Relaxed surfaces of Sr2Pt4As2P (I-4m2)

Miller indices refer to the conventional cell with roughly a = 4.3 Å, c = 19.9 Å. A slab's termination, or an adsorbate's site, needn't be the most stable one. Unless it was free, the lattice is the bulk crystal's, which may come from another functional.

A (001) slab with P2Pt4Sr2 beyond the crystal's formula (4 As, 4 P, 12 Pt and 6 Sr atoms), relaxed in r2SCAN:
26
Lattice="6.0241 0 0 0 6.0241 0 0 0 29.9756" pbc="T T F"
Sr 1.39 4.518 8.702
Pt 3.429 0.532 9.504
Pt 5.375 2.48 9.504
P 1.39 1.506 9.982
P 4.402 4.518 9.991
Pt 5.834 0.08 10.938
Pt 2.971 2.932 10.938
Sr 5.947 3.055 12.491
Sr 2.857 5.981 12.491
As 5.895 0.02 13.487
As 2.909 2.992 13.487
Pt 1.39 1.506 14.948
Pt 4.402 4.518 14.918
Pt 1.39 4.518 15.028
Pt 4.402 1.506 15.057
As 2.909 3.033 16.488
As 5.895 6.004 16.488
Sr 2.857 0.043 17.485
Sr 5.947 2.969 17.485
Pt 2.971 3.092 19.038
Pt 5.834 5.944 19.038
P 4.402 1.506 19.985
P 1.39 4.518 19.993
Pt 5.375 3.544 20.472
Pt 3.429 5.492 20.472
Sr 1.39 1.506 21.274

A (001) slab with As4Pt4Sr2 beyond the crystal's formula (8 As, 2 P, 12 Pt and 6 Sr atoms), relaxed in r2SCAN:
28
Lattice="6.0241 0 0 0 6.0241 0 0 0 30.4312" pbc="T T F"
Sr 0 0 8.038
As 3.012 0 8.783
As 0 3.012 8.786
Pt 1.585 1.585 10.279
Pt 4.465 1.56 10.286
Pt 4.439 4.439 10.279
Pt 1.559 4.464 10.286
As 3.012 0 11.747
As 0 3.012 11.746
Sr 0 0 12.821
Sr 3.012 3.012 12.915
Pt 3.012 0 14.222
Pt 0 3.012 14.222
P 1.506 1.496 15.216
P 4.518 4.528 15.216
Pt 0 0 16.209
Pt 3.012 3.012 16.209
Sr 0 3.012 17.517
Sr 3.012 0 17.61
As 0 0 18.684
As 3.012 3.012 18.685
Pt 4.571 1.56 20.146
Pt 1.453 4.464 20.146
Pt 1.427 1.585 20.152
Pt 4.597 4.439 20.152
As 0 0 21.648
As 3.012 3.012 21.645
Sr 3.012 0 22.394

A (001) slab with As2Pt2Sr2 beyond the crystal's formula (4 As, 1 P, 6 Pt and 4 Sr atoms), relaxed in r2SCAN:
15
Lattice="4.2597 0 0 0 4.2597 0 0 0 30.4312" pbc="T T F"
Sr 0 0 7.986
As 2.13 2.13 8.684
Pt 2.13 0 10.312
Pt 0 2.13 10.311
As 2.13 2.13 11.747
Sr 0 0 12.883
Pt 2.13 2.13 14.224
P 0 2.13 15.216
Pt 0 0 16.208
Sr 2.13 2.13 17.548
As 0 0 18.684
Pt 2.13 0 20.119
Pt 0 2.13 20.12
As 0 0 21.747
Sr 2.13 2.13 22.445

A (001) slab with As4Pt2Sr4 beyond the crystal's formula (8 As, 2 P, 10 Pt and 8 Sr atoms), relaxed in r2SCAN:
28
Lattice="6.0241 0 0 0 6.0241 0 0 0 30.4312" pbc="T T F"
Sr 2.971 3.053 8.115
Sr 0.041 5.983 8.115
As 3.051 0.039 8.758
As 5.985 2.973 8.758
Pt 1.506 1.506 10.335
Pt 4.518 4.518 10.335
Pt 4.518 1.506 10.405
As 3.039 0.027 11.755
As 5.997 2.985 11.755
Sr 2.969 3.055 12.887
Sr 0.043 5.981 12.887
Pt 3.047 0.035 14.242
Pt 5.989 2.977 14.242
P 1.506 1.506 15.216
P 4.518 4.518 15.216
Pt 2.977 3.047 16.189
Pt 0.035 5.989 16.189
Sr 3.055 0.043 17.544
Sr 5.981 2.969 17.544
As 2.985 3.039 18.676
As 0.027 5.997 18.676
Pt 1.506 4.518 20.026
Pt 1.506 1.506 20.096
Pt 4.518 4.518 20.096
As 2.973 3.051 21.673
As 0.039 5.985 21.673
Sr 3.053 0.041 22.316
Sr 5.983 2.971 22.316

A (114) slab with H added as an adsorbate (8 As, 1 H, 4 P, 16 Pt and 8 Sr atoms), relaxed in RPBE with the first 18 atoms held:
37
Lattice="6.1253 0 0 3.0626 11.7209 0 0 0 24.8075" pbc="T T F"
As 3.002 11.169 6.582
Pt 6.467 5.199 6.707
Sr 3.156 6.285 7.137
Sr 3.02 0.548 7.213
P 1.413 3.277 7.286
Pt 7.788 9.3 7.475
Pt 4.433 9.4 7.553
As 6.125 7.407 7.651
Pt 6.013 1.619 7.891
Pt 3.046 3.466 8.956
As 6.139 9.794 9.433
Sr 6.124 4.648 9.738
P 4.58 1.805 9.756
Pt 4.639 7.673 9.886
Pt 7.627 7.673 9.891
Sr 3.049 10.779 10
As 3.08 5.633 10.332
Pt 3.001 0.241 10.67
Pt 6.065 1.883 11.642
As 3.076 8.207 11.974
Sr 3.053 3.066 12.29
Pt 4.647 6.182 12.421
Pt 7.612 6.165 12.399
P 1.503 0.325 12.532
Sr 6.131 9.197 12.554
As 6.195 4.027 12.935
Pt 3.061 10.368 13.335
Pt 2.956 0.465 14.371
Pt 4.423 4.415 14.705
As 6.039 6.475 14.655
Pt 1.616 4.669 14.97
P 7.563 10.573 15.035
Sr 6.084 1.55 15.106
Sr 3.079 7.579 15.188
As 2.998 2.622 15.635
Pt 6.37 8.694 15.559
H 2.104 5.198 16.408

A (114) slab with H added as an adsorbate (8 As, 1 H, 4 P, 16 Pt and 8 Sr atoms), relaxed in RPBE with the first 18 atoms held:
37
Lattice="6.1253 0 0 3.0626 11.7209 0 0 0 24.8075" pbc="T T F"
As 3.002 11.169 6.582
Pt 6.467 5.199 6.707
Sr 3.156 6.285 7.137
Sr 3.02 0.548 7.213
P 1.413 3.277 7.286
Pt 7.788 9.3 7.475
Pt 4.433 9.4 7.553
As 6.125 7.407 7.651
Pt 6.013 1.619 7.891
Pt 3.046 3.466 8.956
As 6.139 9.794 9.433
Sr 6.124 4.648 9.738
P 4.58 1.805 9.756
Pt 4.639 7.673 9.886
Pt 7.627 7.673 9.891
Sr 3.049 10.779 10
As 3.08 5.633 10.332
Pt 3.001 0.241 10.67
Pt 6.071 1.903 11.643
As 3.046 8.21 12.016
Sr 3.052 3.068 12.309
Pt 4.619 6.186 12.42
Pt 7.624 6.162 12.4
P 1.513 0.325 12.538
Sr 6.102 9.182 12.566
As 6.135 4.069 12.88
Pt 3.077 10.375 13.332
Pt 2.949 0.466 14.404
As 6.135 6.492 14.626
Pt 1.654 4.543 14.835
Pt 4.437 4.468 14.755
P 7.504 10.429 14.972
Sr 6.063 1.528 15.091
Sr 3.093 7.616 15.321
As 3.004 2.664 15.672
Pt 6.209 8.687 15.766
H 5.164 8.048 16.897

A (114) slab with H added as an adsorbate (8 As, 1 H, 4 P, 16 Pt and 8 Sr atoms), relaxed in RPBE with the first 18 atoms held:
37
Lattice="6.1253 0 0 3.0626 11.7209 0 0 0 24.8075" pbc="T T F"
As 3.002 11.169 6.582
Pt 6.467 5.199 6.707
Sr 3.156 6.285 7.137
Sr 3.02 0.548 7.213
P 1.413 3.277 7.286
Pt 7.788 9.3 7.475
Pt 4.433 9.4 7.553
As 6.125 7.407 7.651
Pt 6.013 1.619 7.891
Pt 3.046 3.466 8.956
As 6.139 9.794 9.433
Sr 6.124 4.648 9.738
P 4.58 1.805 9.756
Pt 4.639 7.673 9.886
Pt 7.627 7.673 9.891
Sr 3.049 10.779 10
As 3.08 5.633 10.332
Pt 3.001 0.241 10.67
Pt 6.057 1.892 11.64
As 3.088 8.202 11.966
Sr 3.052 3.079 12.309
Pt 4.645 6.179 12.421
Pt 7.605 6.191 12.41
P 1.499 0.325 12.521
Sr 6.139 9.195 12.555
As 6.126 4.023 12.956
Pt 3.069 10.363 13.333
Pt 2.978 0.452 14.343
As 6.113 6.472 14.645
Pt 4.432 4.507 14.826
Pt 1.664 4.585 14.841
P 7.58 10.579 15.031
Sr 6.088 1.556 15.095
Sr 3.17 7.666 15.175
Pt 6.445 8.676 15.582
As 2.979 2.568 15.65
H 3.071 5.156 15.842

A (114) slab with CO added as an adsorbate (8 As, 1 C, 1 O, 4 P, 16 Pt and 8 Sr atoms), relaxed in RPBE with the first 18 atoms held:
38
Lattice="6.1253 0 0 3.0626 11.7209 0 0 0 24.8075" pbc="T T F"
As 3.002 11.169 6.582
Pt 6.467 5.199 6.707
Sr 3.156 6.285 7.137
Sr 3.02 0.548 7.213
P 1.413 3.277 7.286
Pt 7.788 9.3 7.475
Pt 4.433 9.4 7.553
As 6.125 7.407 7.651
Pt 6.013 1.619 7.891
Pt 3.046 3.466 8.956
As 6.139 9.794 9.433
Sr 6.124 4.648 9.738
P 4.58 1.805 9.756
Pt 4.639 7.673 9.886
Pt 7.627 7.673 9.891
Sr 3.049 10.779 10
As 3.08 5.633 10.332
Pt 3.001 0.241 10.67
Pt 6.068 1.894 11.644
As 3.044 8.198 11.98
Sr 3.048 3.065 12.31
Pt 4.625 6.173 12.405
Pt 7.612 6.179 12.408
P 1.508 0.3 12.542
Sr 6.09 9.172 12.573
As 6.139 4.068 12.88
Pt 3.049 10.333 13.327
Pt 2.966 0.439 14.412
As 6.143 6.52 14.634
Pt 1.639 4.527 14.842
Pt 4.467 4.462 14.763
P 7.512 10.412 14.979
Sr 6.086 1.528 15.083
Sr 3.107 7.549 15.235
As 3.024 2.655 15.623
Pt 6.301 8.765 16.048
C 5.558 8.238 17.707
O 5.204 7.981 18.788

A (114) slab (8 As, 4 P, 16 Pt and 8 Sr atoms), relaxed in RPBE with the first 18 atoms held:
36
Lattice="6.1253 0 0 3.0626 11.7209 0 0 0 24.8075" pbc="T T F"
As 3.002 11.169 6.582
Pt 6.467 5.199 6.707
Sr 3.156 6.285 7.137
Sr 3.02 0.548 7.213
P 1.413 3.277 7.286
Pt 7.788 9.3 7.475
Pt 4.433 9.4 7.553
As 6.125 7.407 7.651
Pt 6.013 1.619 7.891
Pt 3.046 3.466 8.956
As 6.139 9.794 9.433
Sr 6.124 4.648 9.738
P 4.58 1.805 9.756
Pt 4.639 7.673 9.886
Pt 7.627 7.673 9.891
Sr 3.049 10.779 10
As 3.08 5.633 10.332
Pt 3.001 0.241 10.67
Pt 6.064 1.877 11.637
As 3.078 8.21 11.976
Sr 3.049 3.063 12.308
Pt 4.638 6.167 12.421
Pt 7.629 6.172 12.422
P 1.518 0.314 12.549
Sr 6.123 9.195 12.569
As 6.141 4.046 12.874
Pt 3.044 10.376 13.35
Pt 2.957 0.499 14.411
As 6.129 6.435 14.655
Pt 4.439 4.443 14.755
Pt 1.665 4.544 14.837
P 7.542 10.563 15.026
Sr 6.09 1.57 15.095
Sr 3.157 7.558 15.174
Pt 6.465 8.642 15.6
As 3.007 2.673 15.719
